Relaxed structures: Sc3Pd2

One point defect at a time was put into Sc3Pd2: Sc vacancy (5-fold site); Pd vacancy. The perfect cell has 30 atoms. Its lattice was held, and the atoms relaxed.

Sc3Pd2 (R-3), relaxed in r2SCAN:
{"group": "R-3", "cell": {"a": 8.231, "c": 15.353}, "sites": [["Pd", "18f", 0.021, 0.4065, 0.5713], ["Sc", "3a", 0, 0, 0], ["Sc", "6c", 0, 0, 0.2077], ["Sc", "18f", 0.0068, 0.7656, 0.5909]]}

Sc3Pd2 (R-3), relaxed in PBEsol:
{"group": "R-3", "cell": {"a": 8.154, "c": 15.215}, "sites": [["Pd", "18f", 0.0215, 0.6143, 0.5716], ["Sc", "3a", 0, 0, 0], ["Sc", "6c", 0, 0, 0.2068], ["Sc", "18f", 0.0053, 0.2405, 0.5906]]}

A neutral Sc vacancy (5-fold site) in Sc3Pd2 (R-3), 30-atom cell, relaxed in r2SCAN:
29
Lattice="-8.2306 0 0 -4.1153 -7.1279 0 4.1153 -2.376 10.2353" pbc="T T T"
Sc -4.072 -7.083 0.035
Pd -0.77 -2.271 1.023
Sc -3.032 -3.977 1.115
Sc -5.894 -2.213 1.086
Sc -2.999 -0.577 1.223
Pd -5.481 -5.147 1.447
Pd -9.951 -6.604 1.498
Sc -8.089 -4.631 1.975
Sc -4.061 -7.029 3.195
Pd -7.388 -2.433 3.467
Pd -6.624 -6.477 3.683
Pd -2.341 -5.018 3.715
Sc -9.076 -7.697 3.928
Sc -2.007 -2.369 3.925
Sc -5.146 -3.919 4.028
Sc 0.003 -4.738 5.15
Sc 0.896 -1.847 6.219
Sc -6.163 -7.168 6.305
Sc -3.208 -5.522 6.307
Pd -0.92 -6.975 6.576
Pd -5.873 -4.505 6.689
Pd -1.653 -3.124 6.674
Sc -4.195 -2.376 7.092
Sc -0.11 -4.814 8.357
Pd -7.498 -7.386 8.781
Pd 1.81 -2.888 8.836
Pd -3.026 -4.46 8.878
Sc -5.18 -8.979 9.065
Sc -2.234 -7.293 9.072

A neutral Sc vacancy (5-fold site) in Sc3Pd2 (R-3), 30-atom cell, relaxed in PBEsol:
29
Lattice="-8.1537 0 0 -4.0769 -7.0613 0 4.0769 -2.3538 10.1436" pbc="T T T"
Sc -4.036 -6.986 0.035
Sc -2.946 -3.9 1.06
Sc -5.834 -2.179 1.066
Pd -0.733 -2.2 1.062
Sc -2.977 -0.53 1.211
Pd -5.389 -5.05 1.438
Pd -9.856 -6.516 1.491
Sc -7.995 -4.571 1.965
Sc -3.995 -6.965 3.148
Pd -7.276 -2.41 3.456
Pd -6.533 -6.38 3.648
Pd -2.312 -4.944 3.687
Sc -8.984 -7.624 3.902
Sc -1.952 -2.322 3.863
Sc -5.054 -3.877 4.001
Sc 0.006 -4.707 5.104
Sc -6.144 -7.15 6.238
Sc 0.885 -1.866 6.183
Sc -3.206 -5.508 6.255
Pd -0.949 -6.938 6.521
Pd -5.831 -4.522 6.635
Pd -1.671 -3.118 6.577
Sc -4.184 -2.388 7.048
Sc -0.155 -4.775 8.261
Pd -7.445 -7.301 8.69
Pd -3.048 -4.416 8.793
Pd 1.81 -2.925 8.777
Sc -5.154 -8.904 8.974
Sc -2.255 -7.246 9.007

A neutral Pd vacancy in Sc3Pd2 (R-3), 30-atom cell, relaxed in r2SCAN:
29
Lattice="-8.2306 0 0 -4.1153 -7.1279 0 4.1153 -2.376 10.2353" pbc="T T T"
Sc -6.004 -2.38 1.111
Sc -3.089 -0.729 1.126
Sc -3.169 -4.123 1.188
Pd -5.621 -5.354 1.388
Pd -10.024 -6.787 1.458
Pd -0.869 -2.245 1.46
Sc -8.205 -4.813 1.919
Sc -4.106 -7.089 3.162
Pd -6.726 -6.595 3.649
Pd -7.368 -2.519 3.586
Pd -2.335 -5.115 3.689
Sc -9.164 -7.782 3.938
Sc -5.176 -4.068 4.043
Sc -2.162 -2.392 3.961
Sc 0.002 -4.701 5.135
Sc 0.916 -1.711 6.196
Sc -6.087 -6.96 6.301
Sc -3.082 -5.454 6.327
Pd -0.888 -6.967 6.566
Pd -1.485 -2.886 6.59
Pd -5.919 -4.19 6.812
Sc -4.063 -2.31 6.997
Sc 0.059 -4.74 8.339
Pd -7.444 -7.294 8.788
Pd -2.607 -4.27 8.751
Sc -5.233 -8.778 9.047
Sc -2.137 -7.25 9.03
Sc -5.003 -5.478 9.112
Sc -4.118 -2.457 10.202

A neutral Pd vacancy in Sc3Pd2 (R-3), 30-atom cell, relaxed in PBEsol:
29
Lattice="-8.1537 0 0 -4.0769 -7.0613 0 4.0769 -2.3538 10.1436" pbc="T T T"
Sc -5.966 -2.366 1.11
Sc -3.076 -0.714 1.119
Sc -3.138 -4.081 1.179
Pd -9.938 -6.723 1.438
Pd -5.573 -5.304 1.376
Pd -0.865 -2.216 1.445
Sc -8.138 -4.758 1.92
Sc -4.074 -7.03 3.121
Pd -6.669 -6.539 3.618
Pd -7.308 -2.499 3.571
Pd -2.308 -5.078 3.656
Sc -9.088 -7.717 3.902
Sc -2.142 -2.371 3.924
Sc -5.12 -4.039 3.993
Sc 0.013 -4.664 5.095
Sc -6.015 -6.915 6.244
Sc 0.93 -1.694 6.161
Sc -3.059 -5.396 6.265
Pd -0.869 -6.893 6.509
Pd -1.459 -2.865 6.528
Pd -5.846 -4.17 6.73
Sc -4.018 -2.29 6.938
Sc 0.067 -4.675 8.263
Pd -7.381 -7.22 8.71
Pd -2.582 -4.218 8.675
Sc -2.125 -7.163 8.948
Sc -5.176 -8.69 8.969
Sc -4.961 -5.433 9.026
Sc -4.094 -2.43 10.099
